Relaxed structures from a DFT study of a (101) superlattice of rutile TiO2 and SiO2; 2 and 2 cation planes in turn, stress-free

They can include metastable forms, forms that only their symmetry keeps from distorting, and reference structures, such as a clean host or a free molecule. Many lattices were held, and may come from another functional. Learned potentials proposed many of the starting structures, and made any amorphous part.

A crystal, started in the rutile structure (TiSiO4), relaxed in PBEsol with the lattice free:
{"group": "P2_1/c", "cell": {"a": 9.612, "b": 4.382, "c": 5.193, "beta": 95.4}, "sites": [["O", "4e", 0.046, 0.6937, 0.1419], ["O", "4e", 0.1843, 0.2061, 0.1163], ["O", "4e", 0.2782, 0.6776, 0.9048], ["O", "4e", 0.4543, 0.1949, 0.8441], ["Si", "4e", 0.1157, 0.0021, 0.3743], ["Ti", "4e", 0.362, 0.0076, 0.0934]]}

A crystal, started in the rutile structure (TiSiO4), relaxed in r2SCAN+rVV10 with the lattice free:
{"group": "P2_1/c", "cell": {"a": 9.6, "b": 4.372, "c": 5.18, "beta": 95.51}, "sites": [["O", "4e", 0.0459, 0.6931, 0.1424], ["O", "4e", 0.1834, 0.2057, 0.1163], ["O", "4e", 0.2774, 0.6766, 0.9066], ["O", "4e", 0.453, 0.1949, 0.8449], ["Si", "4e", 0.1153, 0.0026, 0.3747], ["Ti", "4e", 0.3617, 0.0068, 0.0974]]}

A crystal, started in the rutile structure (TiSiO4), relaxed in LDA with the lattice free:
{"group": "P2_1/c", "cell": {"a": 9.557, "b": 4.342, "c": 5.15, "beta": 95.57}, "sites": [["O", "4e", 0.0462, 0.6948, 0.1422], ["O", "4e", 0.1842, 0.2073, 0.1152], ["O", "4e", 0.2786, 0.6779, 0.9038], ["O", "4e", 0.4551, 0.1963, 0.8439], ["Si", "4e", 0.1158, 0.0017, 0.3733], ["Ti", "4e", 0.3622, 0.0085, 0.0934]]}
